Relaxed structures: Pa-3 CuS2(100) on Fm-3m NaCl(100)

1 cell of CuS2(100) on 2 of NaCl(100), with [001] along [001]; the film is strained by −3.6% and −3.6% in the plane and +5.5% along its normal. The learned potential PET-MAD placed the film on the substrate, for up to three pairs of terminations. DFT then relaxed up to 6 Å on each side of the interface, with the rest of the substrate held and the rest of the film rigid, and the same atoms of each slab alone.

The interface (14 Cl, 8 Cu, 14 Na and 16 S atoms), relaxed in r2SCAN+rVV10:
52
Lattice="3.9255 3.9255 0 -3.9255 3.9255 0 0 0 43.2" pbc="T T F"
Cl -1.96 1.96 6.718
Cl -1.96 5.886 6.718
Na -3.922 3.925 6.824
Na 0.003 3.925 6.824
Na -1.952 1.968 9.532
Na -1.952 5.893 9.532
Cl -3.923 3.925 9.563
Cl 0.002 3.925 9.563
Na 0 0 12.331
Cl -1.963 1.963 12.331
Cl 1.963 1.963 12.331
Na 0 3.926 12.331
Cl 0 0 15.106
Na -1.963 1.963 15.106
Na 1.963 1.963 15.106
Cl 0 3.926 15.106
Na 0 0 17.882
Cl -1.963 1.963 17.882
Cl 1.963 1.963 17.882
Na 0 3.926 17.882
Cl -3.917 3.926 20.648
Cl -0.001 3.935 20.647
Na -1.955 1.964 20.677
Na 1.962 1.972 20.678
Na -3.922 3.927 23.375
Na -0.001 3.933 23.374
Cl -1.934 1.952 23.482
Cl 1.949 1.994 23.484
S -3.415 3.59 26.222
S -0.331 4.432 26.221
Cu -2.274 5.481 26.944
Cu 1.56 5.573 26.945
S -0.347 2.725 27.332
S 2.729 3.575 27.334
S -2.345 4.673 29.261
S 0.752 5.501 29.262
Cu -0.378 3.528 29.824
Cu 3.533 3.544 29.825
S -1.526 1.577 30.432
S 1.582 2.395 30.431
S -3.487 3.543 32.226
S -0.38 4.357 32.221
Cu -2.34 5.48 32.85
Cu 1.555 5.503 32.848
S -0.393 2.699 33.38
S 2.706 3.527 33.385
S -2.328 4.682 35.344
S 0.761 5.518 35.342
Cu -0.314 3.486 35.66
Cu 3.489 3.608 35.66
S -1.472 1.628 36.465
S 1.633 2.45 36.466

The strained slab of Pa-3 CuS2(100) alone (8 Cu and 16 S atoms), relaxed in r2SCAN+rVV10:
24
Lattice="3.9255 3.9255 0 -3.9255 3.9255 0 0 0 24" pbc="T T F"
S -3.414 3.589 6.86
S -0.335 4.435 6.859
Cu -2.269 5.462 7.649
Cu 1.538 5.58 7.648
S -0.357 2.732 7.984
S 2.734 3.567 7.984
S -2.347 4.673 9.938
S 0.75 5.501 9.938
Cu -0.379 3.533 10.506
Cu 3.536 3.544 10.507
S -1.521 1.58 11.105
S 1.583 2.402 11.105
S -3.48 3.55 12.915
S -0.374 4.364 12.909
Cu -2.334 5.487 13.539
Cu 1.561 5.51 13.537
S -0.386 2.706 14.069
S 2.713 3.534 14.074
S -2.322 4.689 16.033
S 0.768 5.525 16.03
Cu -0.308 3.493 16.348
Cu 3.496 3.615 16.349
S -1.465 1.635 17.154
S 1.64 2.457 17.155
